Relaxed crystal structures

TlFeCl3 (C2/c), relaxed in r2SCAN+U+rVV10:
{"group": "C2/c", "cell": {"a": 6.829, "b": 12.018, "c": 5.993, "beta": 95.35}, "sites": [["Tl", "4e", 0, 0.3253, 0.25], ["Fe", "4a", 0, 0, 0], ["Cl", "4e", 0, 0.8334, 0.25], ["Cl", "8f", 0.2492, 0.4196, 0.7104]]}

CuFeCl4 (P-42c), relaxed in r2SCAN+U+rVV10:
{"group": "P-42c", "cell": {"a": 5.257, "c": 10.194}, "sites": [["Cu", "2e", 0, 0, 0], ["Fe", "2b", 0.5, 0, 0.25], ["Cl", "8n", 0.2576, 0.2502, 0.1255]]}

TlFe2OCl5 (P4/mbm), relaxed in r2SCAN+U+rVV10:
{"group": "P4/mbm", "cell": {"a": 6.757, "c": 8.796}, "sites": [["Tl", "2c", 0, 0.5, 0.5], ["Fe", "4e", 0, 0, 0.1997], ["O", "2a", 0, 0, 0], ["Cl", "2b", 0, 0, 0.5], ["Cl", "8k", 0.2154, 0.7154, 0.2265]]}

Tl3Fe3O2Cl8 (Fmm2), relaxed in r2SCAN+U+rVV10:
{"group": "Fmm2", "cell": {"a": 9.467, "b": 21.841, "c": 7.885}, "sites": [["Tl", "4a", 0, 0, 0], ["Tl", "8c", 0, 0.1443, 0.3102], ["Fe", "4a", 0, 0, 0.5449], ["Fe", "8c", 0, 0.1389, 0.79], ["O", "8c", 0, 0.0696, 0.669], ["Cl", "8c", 0, 0.2244, 0.6361], ["Cl", "8d", 0.1789, 0, 0.351], ["Cl", "16e", 0.1843, 0.1407, 0.97]]}

TlFeCl4 (P21/m), relaxed in r2SCAN+U+rVV10:
{"group": "P2_1/m", "cell": {"a": 6.224, "b": 6.861, "c": 8.223, "beta": 108.59}, "sites": [["Tl", "2e", 0.0482, 0.25, 0.2511], ["Fe", "2e", 0.4552, 0.25, 0.7669], ["Cl", "2e", 0.3988, 0.25, 0.0171], ["Cl", "2e", 0.8271, 0.25, 0.8152], ["Cl", "4f", 0.2941, 0.5014, 0.6059]]}

NaFeCl4 (Cmc21), relaxed in r2SCAN+U+rVV10:
{"group": "Cmc2_1", "cell": {"a": 4.804, "b": 17.972, "c": 6.56}, "sites": [["Na", "4a", 0.5, 0.3216, 0.44], ["Fe", "4a", 0, 0.4088, 0.0082], ["Cl", "4a", 0, 0.3412, 0.7165], ["Cl", "4a", 0, 0.3002, 0.2124], ["Cl", "4a", 0, 0.4739, 0.3503], ["Cl", "4a", 0.5, 0.412, 1.0398]]}

TlFeCl3F (Amm2), relaxed in r2SCAN+U+rVV10:
{"group": "Amm2", "cell": {"a": 3.908, "b": 4.912, "c": 15.158}, "sites": [["Tl", "2b", 0.5, 0, 0.677], ["Fe", "2a", 0, 0, -0.0108], ["F", "2b", 0.5, 0, -0.0033], ["Cl", "2a", 0, 0, 0.4969], ["Cl", "2a", 0, 0, 0.1469], ["Cl", "2a", 0, 0, 0.8402]]}

TlFeCl3F (Amm2), relaxed in r2SCAN+U+rVV10:
{"group": "Amm2", "cell": {"a": 11.684, "b": 4.904, "c": 15.247}, "sites": [["Tl", "4c", 0.1718, 0, 0.68], ["Tl", "2b", 0.5, 0, 0.3224], ["Fe", "2a", 0, 0, -0.0051], ["Fe", "4c", 0.3331, 0, 0.9992], ["F", "4c", 0.167, 0, 0.0043], ["F", "2b", 0.5, 0, 0.9923], ["Cl", "2a", 0, 0, 0.5027], ["Cl", "4c", 0.3334, 0, 0.4995], ["Cl", "2a", 0, 0, 0.1521], ["Cl", "4c", 0.3407, 0, 0.1512], ["Cl", "2a", 0, 0, 0.847], ["Cl", "4c", 0.3282, 0, 0.847]]}

K3Fe2Cl9 (Cm), relaxed in r2SCAN+U+rVV10:
{"group": "Cm", "cell": {"a": 11.846, "b": 6.838, "c": 8.51, "beta": 89.47}, "sites": [["K", "2a", 0, 0, 0], ["K", "2a", 0.3414, 0, 0.6447], ["K", "2a", 0.6771, 0, 0.3536], ["Fe", "2a", 0.3395, 0, 0.1837], ["Fe", "2a", 0.6741, 0, 0.8201], ["Cl", "2a", 0.4732, 0, 0.9706], ["Cl", "4b", 0.2306, 0.2582, 0.0187], ["Cl", "2a", 0.1823, 0, 0.3397], ["Cl", "4b", 0.428, 0.2468, 0.3148], ["Cl", "2a", 0.8438, 0, 0.6927], ["Cl", "4b", 0.5967, 0.245, 0.674]]}

Tl3Fe2Br2Cl7 (C2/m), relaxed in r2SCAN+U+rVV10:
{"group": "C2/m", "cell": {"a": 11.92, "b": 7.06, "c": 8.571, "beta": 91.92}, "sites": [["Tl", "2a", 0, 0, 0], ["Tl", "4i", 0.3302, 0, 0.3461], ["Fe", "4i", 0.3408, 0, 0.8056], ["Br", "4e", 0.25, 0.25, 0], ["Cl", "2b", 0, 0.5, 0], ["Cl", "4i", 0.1765, 0, 0.6627], ["Cl", "8j", 0.0781, 0.2567, 0.3242]]}

Tl3Fe2Br2Cl7 (Cm), relaxed in r2SCAN+U+rVV10:
{"group": "Cm", "cell": {"a": 11.911, "b": 7.058, "c": 8.623, "beta": 92.62}, "sites": [["Tl", "2a", 0.994, 0, 0.002], ["Tl", "2a", 0.3339, 0, 0.3327], ["Tl", "2a", 0.6795, 0, 0.6322], ["Fe", "2a", 0.3502, 0, 0.7936], ["Fe", "2a", 0.6674, 0, 0.1778], ["Br", "4b", 0.2348, 0.2533, 0.975], ["Cl", "2a", 0.4817, 0, 0.0125], ["Cl", "2a", 0.1901, 0, 0.641], ["Cl", "2a", 0.8361, 0, 0.3139], ["Cl", "4b", 0.4351, 0.2443, 0.6738], ["Cl", "4b", 0.5901, 0.2417, 0.3153]]}

Tl3Fe2Br2Cl7 (C2/m), relaxed in r2SCAN+U+rVV10:
{"group": "C2/m", "cell": {"a": 12.099, "b": 6.881, "c": 8.561, "beta": 90.96}, "sites": [["Tl", "2a", 0, 0, 0], ["Tl", "4i", 0.336, 0, 0.6556], ["Fe", "4i", 0.3364, 0, 0.1796], ["Br", "4i", 0.1671, 0, 0.3326], ["Cl", "2b", 0, 0.5, 0], ["Cl", "4e", 0.25, 0.25, 0], ["Cl", "8j", 0.0833, 0.2553, 0.6802]]}

K3Fe2Cl9 (Cm), relaxed in r2SCAN+U:
{"group": "Cm", "cell": {"a": 15.675, "b": 4.905, "c": 12.897, "beta": 124.34}, "sites": [["K", "2a", 0.166, 0.5, 0.072], ["K", "2a", 0.8447, 0.5, 0.8849], ["K", "2a", 0.0314, 0.5, 0.557], ["Fe", "2a", 0.938, 0, 0.7175], ["Fe", "2a", 0.0378, 0, 0.2222], ["Cl", "2a", 0.9496, 0.5, 0.7352], ["Cl", "2a", 0.0303, 0.5, 0.1898], ["Cl", "2a", 0.0159, 0, -0.0566], ["Cl", "2a", 0.8726, 0, 0.5089], ["Cl", "2a", 0.053, 0, 0.403], ["Cl", "2a", 0.1109, 0, 0.7664], ["Cl", "2a", 0.1954, 0, 0.2574], ["Cl", "2a", 0.7767, 0, 0.6906], ["Cl", "2a", 0.8631, 0, 0.0672]]}

K3Fe2Cl9 (C2), relaxed in r2SCAN+U+rVV10:
{"group": "C2", "cell": {"a": 11.86, "b": 6.831, "c": 8.506, "beta": 90.52}, "sites": [["K", "2a", 0, 0, 0], ["K", "4c", 0.336, 0.9855, 0.6467], ["Fe", "4c", 0.3332, -0.011, 0.182], ["Cl", "2a", 0, 0.5233, 0], ["Cl", "4c", 0.2482, 0.2939, 0.0271], ["Cl", "4c", 0.1686, 0.9826, 0.3197], ["Cl", "4c", 0.4152, 0.224, 0.335], ["Cl", "4c", 0.4134, 0.7306, 0.3102]]}

TlFeCl3F (Pm), relaxed in HSE06:
{"group": "Pm", "cell": {"a": 7.182, "b": 3.979, "c": 7.276, "beta": 118.97}, "sites": [["Tl", "1a", 0, 0, 0], ["Fe", "1b", 0.337, 0.5, 0.6644], ["Cl", "1b", 0.0272, 0.5, 0.3622], ["Cl", "1b", 0.3395, 0.5, 0.9749], ["Cl", "1b", 0.6473, 0.5, 0.6595], ["F", "1a", 0.3369, 0, 0.6651]]}
